Relaxed structures: bilayer Nb3IrS8

The layers stand free in vacuum.

The bilayer (2 Ir, 6 Nb and 16 S atoms), relaxed in r2SCAN+rVV10:
24
Lattice="6.7011 0.0024 0 -3.3507 5.8257 0 0 0 25.92" pbc="T T F"
S -1.589 4.631 8.339
S 3.35 1.851 8.474
S 1.76 4.792 8.498
S 0.092 1.62 8.697
Nb 5.028 2.847 9.996
Nb 1.802 2.949 10.011
Ir 3.54 5.426 9.996
Nb -0.157 5.692 9.981
S 5.192 0.699 11.294
S 1.626 0.829 11.495
S 0.016 3.808 11.516
S 3.437 3.662 11.642
S 3.338 1.65 14.268
S -0.008 1.821 14.426
S 1.751 4.71 14.406
S -1.685 4.481 14.631
Ir 4.912 2.459 15.922
Nb 1.91 2.726 15.901
Nb 0.078 5.699 15.93
Nb 3.296 5.808 15.935
S -0.091 3.553 17.223
S 1.737 0.841 17.447
S 3.476 3.692 17.418
S 5.02 0.7 17.581

One layer alone (1 Ir, 3 Nb and 8 S atoms), relaxed in r2SCAN+rVV10:
12
Lattice="6.7011 0.0024 0 -3.3507 5.8257 0 0 0 25.92" pbc="T T F"
S 3.34 1.662 14.267
S -0.008 1.822 14.426
S 1.753 4.709 14.401
S -1.69 4.476 14.626
Ir 4.912 2.456 15.925
Nb 1.912 2.727 15.908
Nb 0.077 5.7 15.925
Nb 3.298 5.809 15.938
S -0.091 3.554 17.223
S 1.736 0.839 17.447
S 3.478 3.69 17.421
S 5.018 0.696 17.581
